Relaxed structures from a DFT study of these cases:
- an In vacancy with added H near the interface of amorphous Al2O3 on bixbyite In2O3(001)
- an In vacancy near the interface of amorphous Al2O3 on bixbyite In2O3(001)

They can include metastable forms and reference structures, such as a clean host or a free molecule. Learned potentials proposed many of the starting structures, and made any amorphous part.

A periodic cell (Al44HIn47O138, charge +1, net moment 1 μB), relaxed in HSE06:
230
Lattice="10.1571 0 0 0 10.1571 0 0 0 26.5713" pbc="T T T"
O 9.585 3.163 0.013
O 6.517 3.944 0.202
O 1.958 4.505 0.19
O 3.871 9.41 0.351
In 2.662 7.717 0.929
In 0.107 4.923 1.028
In 7.619 7.702 1.144
In 0.221 9.784 1.087
In 7.887 2.641 1.153
In 2.726 2.797 1.182
In 5.332 5.382 1.207
In 5.28 0.516 1.255
O 9.322 1.194 2.114
O 1.186 6.394 2.144
O 6.328 9.052 2.131
O 4.196 4.01 2.236
O 4.006 6.753 2.299
O 1.722 9.12 2.425
O 3.662 1.318 2.532
O 8.777 4.111 2.492
O 6.785 6.294 2.517
O 9.079 8.608 2.491
O 6.501 1.678 2.638
O 1.394 3.602 2.647
In 7.837 0.087 3.321
In 2.655 5.219 3.292
In 5.535 7.724 3.642
In 4.918 2.653 3.737
In 9.999 2.664 3.66
In 0.501 7.73 3.657
In 2.672 0.145 3.966
In 7.816 5.203 4.046
O 4.038 8.715 4.728
O 1.365 1.706 4.828
O 6.453 3.66 4.792
O 8.761 1.263 4.853
O 3.66 4.129 4.905
O 1.758 6.344 4.882
O 9.136 6.785 4.869
O 6.811 9.165 4.858
O 6.364 6.424 5.238
O 1.279 9.111 5.211
O 4.103 1.328 5.269
O 9.225 4.025 5.279
In 0.176 0.515 6.194
In 2.696 2.706 6.217
In 7.781 2.665 6.191
In 5.232 4.882 6.186
In 0.194 5.57 6.234
In 2.724 7.791 6.179
In 7.778 7.769 6.213
In 5.254 9.965 6.173
O 9.206 9.138 7.145
O 6.347 1.346 7.176
O 4.165 6.454 7.178
O 1.299 4.069 7.251
O 6.785 4.104 7.491
O 3.69 9.219 7.527
O 1.715 1.321 7.587
O 9.122 1.702 7.622
O 1.409 6.836 7.627
O 6.461 8.747 7.619
O 4.039 3.668 7.666
O 8.826 6.401 7.718
In 7.775 0.165 8.404
In 2.762 5.28 8.375
In 4.942 7.806 8.725
In 10.075 7.903 8.66
In 0.448 2.727 8.771
In 5.583 2.688 8.758
In 7.734 5.157 9.015
In 2.737 0.25 9.07
O 9.079 3.749 9.757
O 6.572 6.808 9.846
O 1.397 8.861 9.829
O 6.841 1.297 9.926
O 3.719 6.42 9.941
O 8.764 9.1 9.919
O 4.014 1.795 9.968
O 1.824 4.147 9.977
O 6.329 4.068 10.268
O 4.174 9.204 10.257
O 1.261 1.428 10.365
H 1.161 4.618 10.499
O 9.884 6.652 10.864
In 2.776 7.932 11.216
In 5.227 0.614 11.31
In 7.876 2.808 11.274
In 5.262 5.593 11.289
In 0.134 10.025 11.308
In 7.643 7.894 11.354
In 2.653 2.707 11.455
O 0.687 6.665 11.745
O 6.228 9.194 12.248
O 9.213 1.393 12.346
O 4.18 4.066 12.262
O 6.433 1.849 12.591
O 6.711 6.447 12.613
O 9.056 8.824 12.642
O 1.677 9.117 12.613
O 3.88 6.872 12.685
O 8.587 4.063 12.766
O 3.597 1.341 12.876
O 1.492 3.785 12.864
In 7.664 0.215 13.434
In 2.758 5.273 13.531
In 4.966 2.782 13.842
In 9.998 2.921 13.847
In 0.326 7.824 13.884
In 5.439 7.792 13.955
In 7.846 5.341 14.167
In 2.46 0.152 14.279
O 1.792 6.595 14.938
O 8.838 7.028 14.884
O 6.915 9.016 14.853
O 3.948 4.394 14.959
O 4.086 9.111 14.982
O 0.996 1.617 15.088
O 6.68 3.607 15.098
O 8.604 1.149 15.203
O 5.763 1.313 15.181
O 6.09 6.192 15.263
O 0.939 9.212 15.298
O 9.313 4.195 15.408
Al 7.222 2.052 15.8
Al 7.926 8.132 15.922
Al 4.718 0.224 16.043
Al 10.028 0.296 16.068
Al 5.985 4.758 16.243
O 3.281 1.232 16.253
O 1.626 3.957 16.437
Al 3.216 4.706 16.516
Al 1.834 2.128 16.713
Al 1.718 7.199 16.654
Al 0.03 4.772 16.779
O 9.082 9.084 16.902
O 0.167 6.488 17.236
O 4.709 3.986 17.255
O 6.981 7.646 17.326
O 7.436 4.9 17.388
O 0.57 1.124 17.541
O 3.054 6.19 17.462
O 5.6 10.028 17.504
O 7.318 2.103 17.563
O 1.451 8.511 17.877
Al 9.831 8.135 18.277
Al 7.987 3.518 18.425
O 9.767 3.966 18.393
Al 7.422 6.342 18.376
Al 5.839 8.477 18.422
O 2.408 2.844 18.497
Al 6.525 0.873 18.71
Al 4.145 3.158 18.698
O 4.167 8.191 18.861
O 5.897 6.454 19.213
Al 2.556 8.728 19.216
Al 0.719 0.706 19.273
Al 3.853 6.416 19.322
O 4.985 1.764 19.422
O 8.748 6.977 19.387
Al 1.075 3.578 19.489
O 6.82 9.416 19.534
O 9.742 9.493 19.589
O 2.411 0.237 19.743
O 6.871 3.882 19.715
O 4.177 4.569 19.736
O 7.691 1.429 20.045
O 2.208 7.214 20.044
O 0.266 2.16 20.207
O 1.804 4.704 20.634
Al 5.903 5.261 20.617
Al 8.221 9.847 20.64
Al 3.934 0.963 20.808
Al 6.497 2.542 20.946
O 4.394 6.367 21.189
Al 8.504 6.821 21.208
Al 1.566 6.311 21.416
O 3.084 2.402 21.519
Al 3.617 4.188 21.512
Al 9.315 2.264 21.649
O 7.272 5.705 21.66
O 5.55 1.199 21.765
O 5.437 3.919 21.799
O 7.847 8.396 21.773
O 3.73 9.482 21.779
O 10.009 6.176 21.915
O 9.167 0.52 22.023
O 7.788 2.966 22.1
Al 4.013 7.721 22.232
O 0.216 3.387 22.567
O 2.359 7.299 22.718
Al 1.89 2.79 22.931
O 1.478 0.925 22.96
Al 6.92 4.205 23.102
O 2.804 4.438 23.074
Al 2.929 10.136 23.207
Al 9.963 4.986 23.342
Al 6.932 8.31 23.347
Al 10.152 0.039 23.409
Al 5.718 1.172 23.509
O 5.224 7.748 23.522
O 0.128 8.533 23.942
O 6.895 10.017 24.003
O 4.092 0.9 24.137
O 8.435 4.706 24.111
O 6.167 2.718 24.184
O 6.128 5.389 24.152
O 7.965 7.403 24.419
O 0.893 5.837 24.475
Al 1.761 7.616 24.47
O 2.528 9.264 24.623
O 1.683 2.998 24.696
O 9.481 1.004 24.792
Al 4.859 6.332 24.919
Al 2.423 4.768 25.027
Al 7.515 5.828 25.215
O 3.153 6.749 25.335
Al 7.922 0.316 25.402
Al 9.472 7.768 25.398
O 4.219 4.58 25.544
Al 0.458 2.169 25.621
Al 5.325 3.203 25.653
Al 3.215 0.403 25.758
O 6.075 6.709 26.288
O 0.901 8.028 26.316
O 8.631 9.121 26.335
O 4.229 1.938 26.447
O 6.937 1.137 26.537
O 8.816 6.322 26.51
O 1.581 1.074 26.564

A periodic cell (Al44HIn47O138), relaxed in HSE06:
230
Lattice="10.1571 0 0 0 10.1571 0 0 0 26.5713" pbc="T T T"
O 9.574 3.166 0.014
O 6.502 3.942 0.206
O 1.945 4.491 0.185
O 3.866 9.412 0.353
In 2.657 7.717 0.938
In 0.105 4.916 1.044
In 0.218 9.785 1.096
In 7.881 2.641 1.163
In 2.724 2.797 1.194
In 5.336 5.386 1.225
In 7.618 7.704 1.155
In 5.275 0.516 1.264
O 9.319 1.195 2.117
O 1.189 6.393 2.149
O 6.326 9.052 2.139
O 4.194 4.01 2.242
O 4.007 6.754 2.307
O 1.722 9.121 2.428
O 3.66 1.319 2.539
O 8.774 4.11 2.499
O 6.79 6.294 2.526
O 9.082 8.608 2.494
O 6.498 1.677 2.643
O 1.39 3.605 2.654
In 7.839 0.088 3.338
In 2.657 5.219 3.313
In 10.001 2.661 3.683
In 0.505 7.729 3.671
In 5.544 7.724 3.667
In 4.92 2.655 3.754
In 2.677 0.142 3.984
In 7.823 5.206 4.066
O 4.038 8.711 4.739
O 1.368 1.699 4.838
O 6.46 3.661 4.801
O 8.768 1.259 4.86
O 3.668 4.126 4.914
O 1.76 6.345 4.894
O 9.142 6.786 4.872
O 6.82 9.159 4.867
O 6.376 6.424 5.25
O 1.285 9.107 5.214
O 4.11 1.324 5.273
O 9.235 4.029 5.286
In 0.181 0.493 6.226
In 2.701 2.702 6.234
In 7.791 2.67 6.214
In 5.242 4.885 6.212
In 2.722 7.792 6.213
In 7.799 7.769 6.249
In 5.263 9.962 6.193
In 0.195 5.58 6.266
O 6.357 1.349 7.175
O 4.17 6.457 7.185
O 9.228 9.109 7.184
O 1.306 4.066 7.261
O 6.796 4.109 7.508
O 3.702 9.222 7.533
O 1.73 1.319 7.59
O 9.139 1.699 7.615
O 6.462 8.75 7.628
O 4.046 3.666 7.674
O 8.825 6.382 7.713
O 1.408 6.836 7.654
In 7.789 0.17 8.417
In 2.764 5.28 8.395
In 0.462 2.729 8.789
In 5.592 2.692 8.779
In 4.955 7.809 8.76
In 10.06 7.843 8.791
In 2.75 0.247 9.084
In 7.764 5.154 9.052
O 9.053 3.684 9.74
O 6.603 6.812 9.845
O 1.401 8.912 9.819
O 6.825 1.301 9.924
O 3.736 6.41 9.936
O 8.759 9.191 9.938
O 4.025 1.782 9.974
O 1.813 4.176 10.007
O 6.335 4.072 10.284
O 4.149 9.174 10.282
O 1.274 1.45 10.365
H 1.188 4.702 10.532
O 9.813 6.724 10.768
In 2.678 7.878 11.211
In 5.241 0.564 11.313
In 7.877 2.794 11.284
In 5.277 5.613 11.289
In 0.145 10.046 11.306
In 7.785 7.827 11.355
In 2.669 2.69 11.456
O 0.767 6.707 11.73
O 4.191 4.063 12.247
O 6.286 9.151 12.221
O 9.225 1.4 12.351
O 6.446 1.823 12.59
O 6.746 6.425 12.604
O 1.698 9.194 12.632
O 3.888 6.876 12.667
O 9.09 8.865 12.675
O 8.603 4.03 12.783
O 3.644 1.33 12.88
O 1.542 3.678 12.937
In 7.679 0.197 13.427
In 2.758 5.255 13.478
In 4.987 2.779 13.824
In 0.373 7.747 13.752
In 10.003 2.869 13.86
In 5.472 7.792 13.905
In 7.879 5.33 14.163
In 2.5 0.115 14.274
O 8.875 7.028 14.84
O 4.015 4.472 14.945
O 1.783 6.509 14.9
O 6.92 9.016 14.853
O 4.118 9.1 14.983
O 1.017 1.494 15.087
O 6.686 3.605 15.081
O 8.638 1.13 15.204
O 5.787 1.318 15.184
O 6.147 6.228 15.251
O 9.328 4.161 15.424
O 1.043 9.012 15.398
Al 7.255 2.053 15.789
Al 7.933 8.098 15.893
Al 4.746 0.222 16.036
Al 10.076 0.221 16.068
Al 5.927 4.768 16.175
O 3.309 1.228 16.268
O 1.649 3.938 16.418
Al 3.186 4.806 16.462
Al 1.636 7.384 16.517
Al 1.853 2.111 16.715
Al 0.068 4.802 16.755
O 9.082 9.066 16.886
O 4.662 4.034 17.237
O 0.16 6.529 17.198
O 6.987 7.664 17.326
O 7.394 4.906 17.357
O 3.019 6.277 17.42
O 0.578 1.105 17.533
O 5.605 10.035 17.509
O 7.328 2.107 17.56
O 1.41 8.549 17.928
Al 9.811 8.122 18.281
Al 7.978 3.55 18.387
O 9.767 3.995 18.373
Al 7.398 6.338 18.351
Al 5.835 8.482 18.423
O 2.388 2.825 18.503
Al 6.525 0.883 18.706
Al 4.121 3.175 18.663
O 4.16 8.214 18.875
O 5.881 6.469 19.202
Al 2.545 8.732 19.23
Al 0.705 0.692 19.263
Al 3.822 6.428 19.274
O 4.981 1.793 19.415
O 8.727 6.961 19.381
Al 1.055 3.574 19.472
O 6.803 9.426 19.544
O 9.709 9.495 19.596
O 6.876 3.899 19.702
O 4.155 4.58 19.714
O 2.4 0.243 19.762
O 7.679 1.433 20.058
O 2.202 7.214 20.052
O 0.242 2.156 20.189
O 1.783 4.7 20.624
Al 5.881 5.272 20.599
Al 8.203 9.848 20.643
Al 3.917 0.975 20.796
Al 6.474 2.555 20.927
O 4.376 6.362 21.182
Al 8.487 6.816 21.199
Al 1.557 6.306 21.415
O 3.068 2.41 21.517
Al 3.595 4.2 21.491
Al 9.282 2.264 21.623
O 7.248 5.708 21.661
O 5.53 1.209 21.758
O 5.416 3.926 21.781
O 7.835 8.392 21.775
O 3.723 9.483 21.781
O 9.995 6.176 21.912
O 9.149 0.524 22.029
O 7.763 2.973 22.093
Al 4 7.719 22.222
O 0.191 3.382 22.553
O 2.346 7.301 22.721
Al 1.868 2.793 22.913
O 1.468 0.924 22.958
Al 6.904 4.22 23.085
O 2.774 4.449 23.056
Al 2.922 10.137 23.206
Al 9.951 4.983 23.335
Al 6.918 8.31 23.345
Al 10.141 0.045 23.408
Al 5.707 1.179 23.5
O 5.21 7.746 23.519
O 0.117 8.539 23.946
O 6.882 10.02 24.002
O 4.085 0.9 24.139
O 8.422 4.713 24.105
O 6.153 2.724 24.181
O 6.117 5.393 24.153
O 7.951 7.409 24.424
O 0.879 5.837 24.474
Al 1.752 7.619 24.472
O 2.519 9.268 24.625
O 1.663 3.001 24.681
O 9.472 1.005 24.796
Al 4.844 6.328 24.922
Al 2.405 4.763 25.019
Al 7.504 5.832 25.215
O 3.14 6.752 25.342
Al 7.911 0.317 25.403
Al 9.461 7.771 25.401
O 4.2 4.575 25.524
Al 0.45 2.173 25.623
Al 5.313 3.205 25.651
Al 3.21 0.405 25.759
O 6.061 6.705 26.291
O 0.892 8.029 26.32
O 8.621 9.124 26.338
O 6.929 1.139 26.54
O 4.221 1.939 26.45
O 8.806 6.324 26.512
O 1.575 1.079 26.563

A periodic cell (Al44HIn47O138, charge -1, net moment 1 μB), relaxed in HSE06:
230
Lattice="10.1571 0 0 0 10.1571 0 0 0 26.5713" pbc="T T T"
O 6.502 3.96 0.183
O 1.943 4.47 0.175
O 3.872 9.422 0.342
In 2.663 7.721 0.938
In 0.11 4.912 1.049
In 0.218 9.794 1.094
In 7.88 2.65 1.152
In 2.725 2.789 1.205
In 5.343 5.393 1.231
In 7.622 7.713 1.158
In 5.276 0.523 1.262
O 9.316 1.204 2.098
O 1.201 6.397 2.123
O 6.323 9.056 2.128
O 4.201 4.005 2.224
O 4.011 6.755 2.302
O 1.727 9.123 2.412
O 3.661 1.315 2.535
O 8.767 4.112 2.475
O 6.792 6.299 2.512
O 9.086 8.624 2.476
O 6.498 1.685 2.629
O 1.38 3.611 2.643
In 7.835 0.094 3.34
In 2.664 5.213 3.313
In 10 2.656 3.683
In 0.503 7.726 3.659
In 5.534 7.726 3.667
In 4.922 2.653 3.763
In 2.68 0.13 3.991
In 7.809 5.198 4.056
O 4.025 8.697 4.742
O 8.769 1.257 4.847
O 1.375 1.685 4.816
O 6.463 3.653 4.804
O 9.124 6.783 4.809
O 6.805 9.156 4.849
O 3.673 4.112 4.888
O 1.751 6.344 4.861
O 9.225 4.019 5.243
O 6.343 6.414 5.224
O 1.278 9.093 5.202
O 4.115 1.304 5.263
In 0.19 0.491 6.226
In 2.705 2.684 6.239
In 7.811 2.681 6.233
In 5.241 4.872 6.231
In 0.181 5.566 6.228
In 2.705 7.754 6.216
In 7.771 7.753 6.223
In 5.252 9.95 6.211
O 9.206 9.102 7.149
O 6.373 1.344 7.16
O 1.297 4.043 7.16
O 4.127 6.418 7.191
O 6.822 4.12 7.525
O 3.672 9.187 7.535
O 1.742 1.272 7.581
O 9.165 1.693 7.598
O 4.081 3.633 7.629
O 8.768 6.358 7.58
O 1.371 6.803 7.628
O 6.434 8.742 7.617
In 7.793 0.174 8.395
In 2.724 5.21 8.441
In 10.001 7.804 8.719
In 0.512 2.749 8.809
In 5.622 2.699 8.767
In 4.897 7.783 8.756
In 2.699 0.163 9.102
In 7.824 5.185 9.095
O 9.004 3.576 9.71
O 6.493 6.817 9.818
O 6.829 1.277 9.925
O 4.068 1.709 9.902
O 1.87 4.001 9.872
O 1.351 8.75 9.869
O 8.751 9.188 9.909
O 3.69 6.395 9.952
O 6.353 4.069 10.301
O 9.25 6.473 10.341
O 4.103 9.148 10.313
O 1.284 1.338 10.36
H 9.889 6.019 10.914
In 5.234 0.548 11.284
In 2.72 2.723 11.253
In 7.873 2.769 11.275
In 5.287 5.623 11.268
In 2.677 7.804 11.294
In 7.728 7.817 11.278
In 0.139 9.996 11.293
O 4.119 4.089 12.177
O 6.298 9.157 12.216
O 9.191 1.33 12.374
O 1.311 6.473 12.38
O 6.425 1.827 12.592
O 6.832 6.387 12.599
O 9.103 8.758 12.624
O 1.69 9.235 12.644
O 4.095 6.925 12.668
O 3.597 1.389 12.844
O 8.687 3.985 12.794
O 1.49 3.515 12.995
In 7.682 0.155 13.394
In 2.777 5.377 13.382
In 4.945 2.792 13.801
In 0.414 7.737 13.766
In 5.538 7.786 13.918
In 9.863 2.714 13.98
In 7.912 5.32 14.146
In 2.543 0.114 14.243
O 3.888 4.347 14.821
O 8.949 6.987 14.891
O 7 8.988 14.854
O 4.156 9.118 14.977
O 1.05 1.442 15.106
O 6.704 3.599 15.089
O 8.661 1.143 15.212
O 5.786 1.3 15.177
O 6.15 6.198 15.259
O 2.149 6.309 15.282
O 1.106 8.922 15.426
O 9.336 4.159 15.456
Al 7.236 2.035 15.789
Al 7.995 8.077 15.918
Al 4.75 0.224 16.057
Al 10.146 0.18 16.096
Al 5.986 4.761 16.217
O 3.328 1.224 16.315
Al 3.088 4.992 16.296
O 1.645 3.923 16.479
Al 1.708 7.361 16.663
Al 1.892 2.129 16.757
Al 0.089 4.802 16.784
O 9.126 9.063 16.909
O 4.625 4.113 17.159
O 0.18 6.532 17.264
O 7.031 7.659 17.344
O 7.425 4.906 17.387
O 0.604 1.102 17.548
O 5.619 10.007 17.521
O 7.321 2.107 17.56
O 3.031 6.253 17.618
O 1.434 8.571 18.002
Al 9.835 8.124 18.326
Al 7.997 3.533 18.404
O 9.773 3.99 18.399
Al 7.441 6.338 18.382
O 2.407 2.802 18.541
Al 5.855 8.453 18.461
Al 4.128 3.229 18.591
Al 6.518 0.883 18.709
O 4.181 8.225 18.953
O 5.936 6.508 19.241
Al 0.724 0.702 19.278
Al 3.791 6.416 19.305
Al 2.571 8.749 19.311
O 4.99 1.832 19.391
O 8.758 6.971 19.419
Al 1.077 3.579 19.475
O 6.818 9.436 19.559
O 9.72 9.512 19.617
O 6.899 3.916 19.712
O 4.2 4.58 19.714
O 2.415 0.271 19.792
O 7.689 1.45 20.051
O 2.196 7.253 20.141
O 0.256 2.165 20.203
O 1.807 4.717 20.611
Al 5.894 5.281 20.603
Al 8.211 9.859 20.652
Al 3.922 1.008 20.778
Al 6.478 2.57 20.92
O 4.368 6.344 21.201
Al 8.502 6.82 21.228
O 3.081 2.426 21.53
Al 3.611 4.215 21.481
Al 1.576 6.291 21.473
Al 9.282 2.272 21.624
O 5.535 1.218 21.742
O 7.258 5.712 21.679
O 5.428 3.933 21.788
O 7.844 8.399 21.787
O 3.73 9.486 21.779
O 10.005 6.17 21.943
O 9.145 0.535 22.036
O 7.765 2.976 22.096
Al 3.998 7.723 22.223
O 0.189 3.39 22.555
O 2.362 7.305 22.768
O 1.469 0.929 22.94
Al 1.869 2.803 22.897
O 2.75 4.48 23.031
Al 6.905 4.227 23.087
Al 2.924 10.145 23.198
Al 6.918 8.314 23.349
Al 10.146 0.05 23.408
Al 9.95 4.979 23.358
Al 5.71 1.187 23.488
O 5.211 7.754 23.518
O 0.114 8.543 23.941
O 6.885 10.029 23.994
O 4.091 0.906 24.127
O 8.419 4.711 24.118
O 6.153 2.729 24.173
O 6.116 5.401 24.152
O 7.949 7.407 24.422
O 0.883 5.832 24.491
Al 1.755 7.638 24.503
O 2.51 9.293 24.625
O 1.672 2.999 24.664
O 9.478 1.013 24.792
Al 4.84 6.333 24.924
Al 2.397 4.757 25.019
Al 7.497 5.831 25.226
Al 7.914 0.328 25.396
O 3.147 6.777 25.377
Al 9.455 7.777 25.399
O 4.189 4.578 25.487
Al 0.458 2.182 25.619
Al 5.307 3.215 25.64
Al 3.216 0.42 25.755
O 6.057 6.708 26.288
O 0.891 8.037 26.305
O 8.618 9.132 26.327
O 4.221 1.949 26.439
O 6.926 1.152 26.526
O 8.804 6.333 26.511
O 1.579 1.089 26.559
O 9.571 3.175 26.564

A periodic cell (Al44HIn47O138, charge -1, net moment 1 μB), relaxed in HSE06:
230
Lattice="10.1571 0 0 0 10.1571 0 0 0 26.5713" pbc="T T T"
O 9.566 3.18 -0.003
O 6.492 3.968 0.183
O 1.932 4.47 0.172
O 3.869 9.434 0.346
In 2.662 7.73 0.925
In 0.103 4.925 1.044
In 0.215 9.805 1.091
In 7.877 2.663 1.153
In 2.721 2.799 1.206
In 5.342 5.408 1.232
In 7.616 7.729 1.158
In 5.275 0.536 1.264
O 9.319 1.22 2.119
O 1.204 6.406 2.117
O 6.321 9.073 2.138
O 4.202 4.018 2.222
O 4.009 6.771 2.305
O 1.729 9.136 2.411
O 3.667 1.331 2.541
O 8.766 4.125 2.479
O 6.789 6.314 2.514
O 9.084 8.644 2.473
O 6.505 1.703 2.638
O 1.387 3.624 2.653
In 7.843 0.115 3.347
In 2.668 5.231 3.309
In 0.509 7.742 3.645
In 10.005 2.672 3.69
In 5.53 7.743 3.669
In 4.939 2.677 3.76
In 2.687 0.14 3.989
In 7.815 5.222 4.057
O 1.382 1.696 4.823
O 6.474 3.674 4.828
O 9.129 6.808 4.782
O 4.029 8.717 4.753
O 8.777 1.273 4.887
O 3.697 4.14 4.884
O 1.757 6.361 4.86
O 6.811 9.183 4.851
O 9.233 4.037 5.246
O 6.347 6.439 5.226
O 1.278 9.108 5.201
O 4.137 1.324 5.261
In 0.194 0.499 6.234
In 2.739 2.707 6.207
In 5.26 4.899 6.244
In 0.187 5.59 6.219
In 2.695 7.775 6.221
In 7.791 7.795 6.21
In 5.268 9.976 6.219
In 7.823 2.718 6.257
O 1.328 4.054 7.135
O 6.394 1.371 7.186
O 4.122 6.436 7.195
O 9.215 9.142 7.183
O 8.756 6.371 7.505
O 3.676 9.208 7.537
O 1.786 1.261 7.555
O 4.096 3.653 7.631
O 6.849 4.152 7.573
O 1.362 6.817 7.634
O 6.444 8.767 7.62
O 9.184 1.776 7.678
In 7.801 0.194 8.423
In 2.718 5.234 8.442
In 4.88 7.806 8.742
In 0.67 2.704 8.755
In 5.618 2.731 8.8
In 9.973 7.763 8.789
In 2.728 0.178 9.123
In 7.784 5.343 9.106
O 9.071 3.57 9.67
O 6.395 6.855 9.834
O 6.86 1.346 9.947
O 4.069 1.741 9.944
O 1.879 3.998 9.871
O 1.366 8.756 9.885
O 8.76 9.251 9.935
O 3.657 6.402 9.969
O 6.427 4.104 10.311
O 9.164 6.473 10.283
O 4.122 9.166 10.311
O 1.306 1.332 10.361
In 5.231 0.553 11.323
In 5.266 5.626 11.286
In 2.717 7.848 11.283
In 7.768 7.778 11.269
In 0.14 10.003 11.297
In 2.667 2.736 11.365
In 7.814 2.767 11.362
H 0.547 6.017 11.753
O 4.205 4.055 12.21
O 6.319 9.143 12.2
O 1.204 6.452 12.33
O 9.219 1.361 12.365
O 6.438 1.792 12.636
O 6.785 6.392 12.603
O 9.116 8.77 12.637
O 8.703 4.032 12.734
O 3.98 6.882 12.704
O 1.693 9.171 12.674
O 3.661 1.308 12.847
O 1.63 3.535 13.023
In 7.711 0.144 13.411
In 2.755 5.244 13.419
In 4.948 2.763 13.823
In 0.383 7.777 13.824
In 10.042 2.817 13.867
In 5.517 7.776 13.897
In 7.905 5.302 14.141
In 2.545 0.115 14.265
O 6.971 8.987 14.847
O 4.096 4.485 14.903
O 8.932 6.98 14.878
O 4.156 9.104 14.98
O 1.032 1.412 15.105
O 6.714 3.6 15.051
O 8.653 1.11 15.21
O 5.784 1.32 15.207
O 2.096 6.282 15.239
O 6.217 6.251 15.265
O 9.36 4.149 15.401
O 1.116 8.909 15.454
Al 7.265 2.047 15.775
Al 7.935 8.043 15.907
Al 4.756 0.216 16.055
Al 10.098 0.188 16.089
Al 5.86 4.755 16.103
O 3.32 1.214 16.291
Al 3.091 4.99 16.322
O 1.662 3.907 16.444
Al 1.691 7.358 16.65
Al 1.875 2.104 16.744
Al 0.088 4.787 16.749
O 9.101 9.03 16.883
O 4.602 4.099 17.198
O 0.175 6.511 17.243
O 7.368 4.898 17.34
O 6.993 7.67 17.358
O 0.584 1.087 17.544
O 5.603 10.016 17.529
O 7.324 2.1 17.553
O 3.03 6.276 17.592
O 1.404 8.549 18.011
Al 9.801 8.104 18.309
Al 7.962 3.555 18.367
O 9.754 3.98 18.36
Al 7.381 6.314 18.353
O 2.38 2.79 18.532
Al 5.831 8.469 18.466
Al 4.101 3.218 18.611
Al 6.513 0.889 18.708
O 4.161 8.235 18.957
O 5.886 6.491 19.235
Al 0.698 0.688 19.273
Al 3.801 6.421 19.301
Al 2.542 8.736 19.313
O 4.976 1.828 19.402
O 8.714 6.945 19.396
Al 1.044 3.57 19.458
O 6.792 9.44 19.569
O 9.689 9.498 19.61
O 6.886 3.917 19.706
O 4.166 4.575 19.725
O 2.389 0.259 19.797
O 7.675 1.445 20.062
O 2.196 7.233 20.141
O 0.23 2.156 20.193
O 1.77 4.699 20.604
Al 5.875 5.274 20.606
Al 8.191 9.852 20.653
Al 3.906 0.997 20.781
Al 6.459 2.567 20.916
O 4.363 6.343 21.211
Al 8.482 6.809 21.21
O 3.065 2.418 21.533
Al 3.59 4.205 21.479
Al 1.564 6.274 21.472
Al 9.253 2.265 21.609
O 5.518 1.214 21.747
O 7.24 5.705 21.68
O 5.409 3.928 21.79
O 7.829 8.388 21.783
O 3.715 9.484 21.785
O 9.988 6.169 21.937
O 9.129 0.529 22.036
O 7.742 2.974 22.097
Al 3.982 7.721 22.224
O 0.161 3.381 22.552
O 2.346 7.302 22.769
O 1.455 0.927 22.943
Al 1.841 2.8 22.886
O 2.717 4.487 23.019
Al 6.892 4.23 23.084
Al 2.912 10.148 23.203
Al 6.906 8.312 23.347
Al 10.131 0.051 23.406
Al 9.934 4.978 23.351
Al 5.699 1.189 23.489
O 5.197 7.754 23.523
O 0.103 8.546 23.944
O 6.872 10.029 23.998
O 4.08 0.908 24.133
O 8.406 4.713 24.119
O 6.143 2.729 24.178
O 6.104 5.401 24.156
O 7.937 7.411 24.427
O 0.868 5.832 24.491
Al 1.743 7.641 24.499
O 2.499 9.297 24.632
O 1.659 3.001 24.657
O 9.468 1.015 24.795
Al 4.828 6.341 24.92
Al 2.378 4.754 25.01
Al 7.487 5.834 25.225
Al 7.903 0.332 25.396
O 3.136 6.79 25.385
Al 9.444 7.781 25.399
O 4.17 4.584 25.474
Al 0.448 2.185 25.617
Al 5.295 3.228 25.636
Al 3.21 0.426 25.755
O 6.045 6.718 26.288
O 0.878 8.044 26.311
O 8.608 9.138 26.328
O 4.216 1.959 26.443
O 6.928 1.155 26.538
O 8.793 6.337 26.515
O 1.571 1.097 26.563
